Relaxed structures: amorphous In45Sn30Ga15Al10 oxide

A learned potential made each cell by melting and quenching, and DFT then relaxed it at 0 K.

A cell of the glass, with its volume free (Al4Ga5In17O61Sn11), relaxed in r2SCAN+rVV10:
98
Lattice="10.6951 0 0 0 10.6951 0 0 0 10.6951" pbc="T T T"
In 9.753 6.469 0.04
O 1.275 0.341 0.097
O 5.102 7.204 0.058
O 6.273 9.937 0.149
O 2.682 6.243 0.322
In 1.747 9.052 0.277
Sn 1.922 4.357 0.418
In 10.192 1.12 0.672
O 0.079 4.907 0.849
O 7.974 7.407 0.881
O 6.313 2.815 1.09
O 0.328 7.759 1.158
Ga 4.566 10.146 1.155
O 3.896 1.223 1.28
Al 4.7 3.585 1.562
O 8.379 4.763 1.629
In 8.088 9.552 1.565
Sn 4.013 6.941 1.806
O 3.275 8.883 1.849
O 8.474 0.852 1.915
O 5.197 5.262 1.962
O 0.022 2.616 2.061
O 2.705 3.884 2.275
Al 9.978 4.211 2.362
In 7.038 6.273 2.533
O 5.969 10.335 2.616
In 6.763 1.606 2.833
Ga 0.769 7.095 2.777
O 1.03 0.363 2.876
In 2.726 1.731 2.921
O 5.502 7.67 2.993
O 4.875 2.783 3.215
O 2.538 6.6 3.231
O 0.182 5.441 3.383
O 8.035 8.505 3.444
Sn 10.553 1.655 3.96
O 9.5 3.449 3.975
O 0.386 8.35 4.013
Sn 2.012 4.755 4.127
O 3.466 0.322 4.246
O 7.037 5.148 4.284
Sn 6.214 9.127 4.276
In 1.934 9.668 4.352
O 8.923 0.542 4.473
O 1.598 2.804 4.459
O 7.082 2.55 4.734
Sn 5.476 3.84 4.843
O 3.927 5.092 4.912
In 9.504 9.237 4.947
O 5.843 0.144 5.373
O 0.594 0.306 5.447
Sn 8.392 4.114 5.462
O 5.728 7.82 5.733
Ga 4.17 0.771 5.867
O 2.85 8.657 5.914
In 3.85 6.878 5.983
O 7.739 9.389 6.009
In 7.743 1.005 6.147
O 4.529 2.564 6.115
O 1.549 5.54 6.055
O 9.106 2.722 6.707
O 6.617 4.34 6.714
O 9.01 5.674 6.653
O 10.341 8.503 6.767
Ga 1.158 1.015 7.02
Al 6.651 8.539 7.13
O 2.926 0.457 7.301
O 1.165 2.842 7.253
Al 1.96 4.387 7.438
Sn 10.677 6.636 7.365
O 5.318 9.498 7.883
O 6.967 1.598 7.96
In 5.298 3.111 8.012
O 3.604 4.388 7.999
Ga 7.54 5.406 8.015
O 3.648 7.085 8.027
O 6.739 7.04 8.116
In 3.155 9.119 8.071
O 10.433 0.614 8.177
O 0.805 5.237 8.529
In 10.159 2.993 8.56
O 7.751 9.466 8.589
Sn 9.928 9.431 8.735
O 9.535 7.392 8.943
O 1.197 8.725 8.947
Sn 6.168 0.17 9.052
O 4.764 1.566 9.271
O 6.245 4.554 9.376
O 8.792 4.854 9.355
In 4.253 5.748 9.499
O 1.293 2.865 9.958
In 6.796 7.985 9.954
In 2.886 1.387 10.068
O 8.937 2.314 10.134
O 3.597 9.897 10.09
Sn 7.657 3.739 10.676
O 3.841 3.783 10.678
O 9.501 9.849 10.687

A cell of the glass, with its volume free (Al4Ga6In16O61Sn11), relaxed in r2SCAN+rVV10:
98
Lattice="10.7325 0 0 0 10.7325 0 0 0 10.7325" pbc="T T T"
O 0.432 8.392 0.098
O 9.494 0.483 0.434
O 1.277 2.553 0.503
O 5.231 2.503 0.983
O 8.244 5.829 1.023
Al 10.12 9.607 0.976
O 3.651 9.692 1.05
In 3.125 3.308 1.11
Sn 1.338 6.911 1.13
Sn 7.589 7.757 1.226
In 5.225 0.345 1.278
O 4.755 6.466 1.517
O 1.844 5.073 1.715
In 10.441 1.871 1.757
O 9.71 3.932 1.976
O 6.3 9.029 2.128
O 0.558 10.474 2.051
O 3.231 1.344 2.342
Sn 4.465 8.232 2.418
O 9.096 8.98 2.385
O 6.678 1.039 2.544
O 10.608 6.747 2.579
O 2.38 8.08 2.623
Al 8.307 4.984 2.673
Al 5.866 2.582 2.783
Sn 2.34 10.287 2.754
O 6.862 3.991 2.85
O 4.017 3.784 2.955
O 7.269 6.599 3.077
Sn 0.396 4.786 3.211
In 5.298 5.352 3.345
O 9.33 1.386 3.468
O 1.109 2.851 3.489
O 4.194 9.894 3.62
In 7.954 10.548 3.559
Ga 9.93 8.01 3.811
Sn 3.11 2.343 4.139
O 9.287 5.179 4.236
O 4.608 7.227 4.166
O 5.16 2.151 4.438
O 1.882 0.484 4.569
O 1.563 5.466 4.641
O 8.458 8.653 4.839
O 0.672 8.352 4.851
In 10.591 1.896 5.017
In 2.59 7.203 5.013
In 6.889 7.135 5.072
O 5.899 5.185 5.394
O 6.981 0.189 5.491
In 4.821 9.79 5.619
O 10.103 0.017 5.75
O 2.752 2.978 5.918
O 2.921 8.952 6.137
Sn 1.174 9.894 6.059
O 10.642 3.49 6.241
In 6.2 2.151 6.276
In 9.135 4.912 6.379
O 5.977 8.322 6.533
In 8.466 9.914 6.617
In 1.595 4.671 6.651
O 3.21 6.005 6.675
O 7.987 6.603 6.744
O 8.002 3.161 6.831
O 4.6 0.668 6.876
Ga 4.802 5.155 6.876
O 1.363 0.694 7.372
O 0.084 6.041 7.446
O 4.932 3.433 7.594
In 3.039 1.941 7.729
O 10.606 9.088 7.941
Sn 6.933 7.472 8.276
O 2.089 3.66 8.428
O 5.459 6.093 8.385
O 7.49 9.446 8.358
O 6.716 1.621 8.469
Al 8.28 2.568 8.506
O 9.23 0.854 8.58
In 5.412 10.613 8.696
Ga 0.257 0.126 8.774
Sn 10.474 7.315 8.973
O 4.255 8.958 8.985
O 8.6 6.604 9.186
O 9.538 3.657 9.271
O 4.082 1.479 9.526
Sn 5.412 2.997 9.616
O 7.206 3.796 9.66
In 0.739 3.939 9.854
Ga 8.195 10.538 9.936
O 1.577 10.577 9.967
Ga 2.827 9.28 10.055
Ga 8.53 4.995 10.155
Sn 4.573 6.462 10.194
O 4.145 4.493 10.311
O 0.281 5.895 10.332
O 6.313 7.507 10.314
O 2.777 7.34 10.418
O 6.472 10.681 10.48
O 8.732 8.855 10.666

A cell of the glass, with its volume free (Al4Ga5In17O63Sn12), relaxed in r2SCAN+rVV10:
101
Lattice="10.8266 0 0 0 10.8266 0 0 0 10.8266" pbc="T T T"
In 9.52 4.602 0.046
O 2.334 6.017 0.02
Sn 7.882 10.277 0.034
O 7.822 5.662 0.266
In 4.099 7.316 0.41
O 6.57 3.219 0.521
O 9.379 0.777 0.582
O 8.648 8.497 0.637
In 10.655 8.135 0.801
O 1.24 9.714 0.764
O 4.499 9.431 0.921
O 10.561 6.053 1.097
Sn 6.198 5.027 1.339
O 6.143 7.22 1.358
In 2.852 0.011 1.474
In 5.976 1.547 1.583
Sn 1.571 5.868 1.831
O 9.585 3.48 1.944
O 1.491 1.618 2.002
Sn 10.4 1.679 2.039
O 7.11 10.436 2.019
O 4.059 1.518 2.144
O 3.358 6.898 2.443
O 0.854 7.679 2.74
In 5.528 9.007 2.706
O 4.92 4.183 2.831
O 1.832 4.385 3.037
O 7.259 4.778 3.099
O 3.496 9.797 3.209
O 7.083 1.993 3.281
In 2.882 2.477 3.565
O 9.819 0.73 3.69
Sn 9.034 4.266 3.775
Sn 2.506 8.297 3.894
Sn 7.872 0.215 3.97
Al 6.208 3.425 4.124
In 4.271 5.748 4.11
O 10.184 5.852 4.143
O 5.536 7.537 4.245
O 8.51 8.961 4.291
In 10.247 7.876 4.528
O 10.522 3.163 4.56
O 6.184 10.13 4.565
O 4.863 2.104 4.827
O 1.536 1.326 4.933
O 1.02 9.17 4.882
In 1.092 4.851 5.039
O 2.585 6.659 5.045
O 7.77 3.484 5.189
Ga 7.032 8.113 5.21
O 2.873 3.846 5.283
Al 10.523 1.558 5.403
O 5.447 4.608 5.42
O 3.618 9.499 5.794
O 8.455 0.874 5.88
O 7.655 6.461 5.902
Sn 1.902 10.583 6.143
In 5.22 0.095 6.27
O 10.793 0.152 6.532
Sn 4.21 3.035 6.508
O 0.063 5.279 6.776
O 10.036 7.821 6.789
O 7.323 9.106 6.795
Ga 6.16 5.46 6.921
Sn 7.994 2.614 6.973
In 9.219 9.825 7.1
O 3.319 1.204 7.193
O 5.985 1.919 7.225
O 10.077 2.574 7.183
In 3.68 8.065 7.433
Sn 8.901 6.189 7.496
O 5.526 7.119 7.496
O 1.806 9.164 7.64
O 7.658 4.582 7.7
O 4.941 4.276 7.933
O 2.701 6.274 7.941
In 0.821 7.006 8.091
O 5.214 9.738 8.071
O 2.015 3.468 8.243
Ga 0.21 3.927 8.18
Al 6.559 8.407 8.235
O 8.003 2.262 8.948
O 7.86 7.274 8.863
Ga 2.631 1.77 8.982
O 10.161 5.582 9.015
O 1.028 0.728 9.076
O 8.871 10.379 9.077
In 9.897 1.39 9.321
In 5.978 2.62 9.404
In 3.376 4.797 9.367
O 0.275 8.296 9.601
O 3.462 8.475 9.6
Sn 1.724 9.705 9.609
O 3.942 2.764 9.876
Ga 4.853 10.009 9.945
O 10.684 3.195 9.965
O 6.496 8.82 10.04
O 3.261 0.231 10.062
O 6.176 0.59 10.447
O 4.991 5.528 10.579
Al 7.435 7.351 10.736

A cell of the glass, with its volume free (Al4Ga6In16O61Sn11), relaxed in r2SCAN+rVV10:
98
Lattice="10.6946 0 0 0 10.6946 0 0 0 10.6946" pbc="T T T"
O 8.473 9.049 0.044
Sn 1.715 3.008 0.199
O 3.067 9.972 0.193
O 5.579 9.499 0.605
O 0.6 1.399 0.818
O 5.946 1.52 0.753
In 8.991 4.845 0.798
Sn 10.064 8.03 0.901
O 7.558 3.42 1.032
O 0.933 9.234 0.976
O 3.534 2.623 1.322
Sn 5.572 3.552 1.312
O 5.271 5.566 1.28
O 0.567 6.276 1.29
In 7.393 10.619 1.292
O 8.378 6.748 1.399
Ga 5.522 7.515 1.415
In 4.337 0.495 1.456
Al 2.392 8.907 1.945
O 3.818 7.79 2.099
O 1.26 3.412 2.236
In 10.157 2.08 2.442
O 2.843 10.477 2.71
O 8.794 0.504 2.752
O 9.587 4.232 2.765
O 6.523 8.253 2.848
O 9.698 8.535 2.779
O 5.801 0.2 3.105
Ga 3.112 3.258 3.099
Sn 0.752 5.23 3.057
Ga 8.194 7.469 3.146
O 2.779 5.151 3.223
O 5.061 3.234 3.293
O 1.692 7.956 3.339
Sn 3.34 6.935 4.065
Ga 5.582 9.348 4.141
O 10.527 6.546 4.277
Al 0.17 8.341 4.276
O 2.57 2.033 4.389
O 7.824 6.361 4.549
O 10.06 1.938 4.581
O 0.649 10.121 4.572
Sn 9.257 0.053 4.7
In 5.875 1.95 4.713
O 3.816 8.856 4.72
Sn 2.752 10.687 4.701
In 8.986 4.617 4.804
O 4.979 6.372 5.007
O 9.056 8.756 5.002
O 0.446 4.432 5.099
O 7.413 0.664 5.427
O 4.723 0.303 5.545
O 7.419 3.464 5.473
O 2.361 6.136 5.739
O 6.43 8.756 5.757
In 1.018 2.538 5.868
Al 0.544 6.22 6.064
O 0.613 8.018 6.126
Sn 8.124 7.485 6.259
O 2.146 0.549 6.6
O 9.483 5.932 6.67
Ga 5.104 7.064 6.676
O 9.644 0.152 6.787
In 8.419 1.967 6.812
O 5.244 2.52 6.794
O 2.544 3.384 7.052
In 6.185 4.303 7.143
Al 2.706 5.093 7.118
In 0.719 9.787 7.065
Sn 5.893 10.275 7.068
O 10.236 2.862 7.309
O 6.756 6.336 7.278
O 4.317 5.539 7.724
O 4.797 8.539 7.727
In 3.548 1.779 7.887
O 1.153 5.633 7.904
O 8.134 8.592 7.963
O 7.221 0.632 8.167
O 7.773 3.403 8.202
In 9.718 4.548 8.346
O 4.633 0.12 8.637
In 8.964 10.323 8.992
O 0.356 10.075 9.06
O 2.248 1.619 9.547
O 8.331 5.444 9.615
In 7.758 7.351 9.577
O 10.396 7.323 9.724
Sn 4.351 8.98 9.666
In 7.063 2.289 9.796
O 3.036 7.319 9.792
O 5.357 3.658 9.886
In 4.508 5.592 9.911
Sn 1.301 6.183 9.941
O 5.721 7.346 10.122
O 0.044 4.197 10.268
O 2.621 4.705 10.268
Ga 1.347 0.036 10.456
O 8.546 1.017 10.502
